Relaxed structures: CaPt3P

One point defect at a time was put into CaPt3P: Pt-on-Ca antisite; Pt vacancy (9-fold site). The perfect cell has 30 atoms. Its lattice was held, and the atoms relaxed.

A neutral Pt-on-Ca antisite in CaPt3P (Pm), 30-atom cell, relaxed in r2SCAN:
30
Lattice="-4.012 -4.012 5.4262 4.012 -4.012 5.4262 -4.012 8.0241 5.4262" pbc="T T T"
Pt -2.008 4 2.716
Pt 0 -1.979 2.895
Pt -1.96 -0.028 2.903
P -2.119 -2.106 4.008
P 2.119 -2.106 4.008
P -2.079 2.032 3.989
Ca 0 -4.003 5.468
Ca -4.012 -0.029 5.492
Ca -4.012 4.054 5.496
Ca 0 -0.158 5.574
Pt -2.249 -2.262 6.224
Pt 2.249 -2.262 6.224
Pt -1.996 2.004 6.18
Pt 0 -2.01 8.087
Pt -2.004 -0.012 8.143
Pt 0 1.999 8.145
Pt -2.03 4.036 8.071
Pt -4.012 1.986 8.171
Pt -2.052 -4.04 8.329
Pt -4.012 -2.033 8.348
P -1.933 -1.98 9.415
P -6.029 2.048 9.37
P -1.995 2.048 9.37
Ca -4.012 0.148 10.933
Pt -2.016 -2.008 11.606
Pt -6.268 2.278 11.581
Pt -1.756 2.278 11.581
Pt -4.012 2.042 13.444
Pt -1.982 0.024 13.498
Pt -4.012 0.052 15.692

A neutral Pt-on-Ca antisite in CaPt3P (Pm), 30-atom cell, relaxed in PBEsol:
30
Lattice="-3.9823 -3.9826 5.4078 3.9828 -3.9826 5.4082 -3.9823 7.9652 5.4078" pbc="T T T"
Pt 0 -1.966 2.898
Pt -1.951 -0.032 2.913
P -2.117 -2.106 4.012
P 2.117 -2.106 4.012
P -2.08 2.026 3.983
Ca 0 -3.973 5.438
Ca -3.982 -0.032 5.487
Ca -3.982 4.03 5.465
Ca 0 -0.171 5.556
Pt -2.258 -2.274 6.225
Pt 2.259 -2.274 6.225
Pt -1.982 1.987 6.169
Pt 0 -2.008 8.035
Pt -2.019 4.015 8.018
Pt -1.991 -0.014 8.1
Pt 1.992 -0.014 8.1
Pt -3.982 1.975 8.133
Pt 0 1.984 8.101
Pt -2.031 -4.015 8.321
Pt -3.982 -2.018 8.346
P -5.989 2.045 9.347
P -1.975 2.045 9.347
P -1.902 -1.956 9.391
Ca -3.982 0.158 10.889
Pt -2 -1.995 11.577
Pt -6.244 2.285 11.557
Pt -1.72 2.285 11.558
Pt -1.963 0.032 13.425
Pt -3.982 2.036 13.374
Pt -3.982 0.05 15.577

A neutral Pt vacancy (9-fold site) in CaPt3P (Pm), 30-atom cell, relaxed in r2SCAN:
29
Lattice="-4.012 -4.012 5.4262 4.012 -4.012 5.4262 -4.012 8.0241 5.4262" pbc="T T T"
Pt -2.006 0.001 2.732
P -2.006 -1.982 3.967
P 2.006 -1.999 3.959
P -2.006 2.005 3.972
Ca -3.993 -3.999 5.457
Ca -0.019 -3.999 5.457
Ca 0.071 0.06 5.466
Pt -2.006 -1.951 6.177
Pt 2.006 -1.999 6.174
Pt -2.006 1.984 6.178
Pt -2.006 -4.02 8.135
Pt -4.017 6.001 8.148
Pt -4.022 -1.995 8.168
Pt 0.01 -1.995 8.168
Pt -6.018 0.012 8.156
Pt -2.006 0.014 8.178
Pt -4.031 2.01 8.158
Pt 0.019 2.01 8.158
Pt -6.018 4.002 8.171
Pt -2.006 4.002 8.152
P -2.006 -2.017 9.421
P -6.018 1.989 9.36
P -2.006 2.005 9.385
Ca -0.071 -3.952 10.892
Ca -3.948 -0.073 10.919
Ca -0.064 -0.073 10.919
Pt -6.018 1.974 11.57
Pt -2.006 2.003 11.59
Pt -4.007 1.989 13.574

A neutral Pt vacancy (9-fold site) in CaPt3P (Pm), 30-atom cell, relaxed in PBEsol:
29
Lattice="-3.9823 -3.9826 5.4078 3.9828 -3.9826 5.4082 -3.9823 7.9652 5.4078" pbc="T T T"
Pt -1.991 0.002 2.717
P -1.991 -1.972 3.962
P 1.991 -1.985 3.956
P -1.991 1.994 3.967
Ca -3.964 -3.969 5.43
Ca -0.018 -3.969 5.43
Ca 0.072 0.059 5.44
Pt 1.992 -1.987 6.169
Pt -1.991 -1.937 6.17
Pt -1.991 1.969 6.171
Pt -1.991 -3.988 8.099
Pt -3.99 -1.981 8.133
Pt 0.008 -1.981 8.134
Pt -5.974 0.013 8.119
Pt -1.991 0.011 8.145
Pt -4.001 1.995 8.122
Pt 0.019 1.995 8.122
Pt -5.974 3.972 8.133
Pt -1.991 3.973 8.116
Pt -3.986 5.959 8.111
P -5.974 1.974 9.34
P -1.991 -2.004 9.406
P -1.991 1.991 9.363
Ca -0.071 -3.923 10.848
Ca -3.918 -0.073 10.877
Ca -0.064 -0.073 10.877
Pt -5.973 1.961 11.547
Pt -1.991 1.991 11.566
Pt -3.978 1.976 13.519
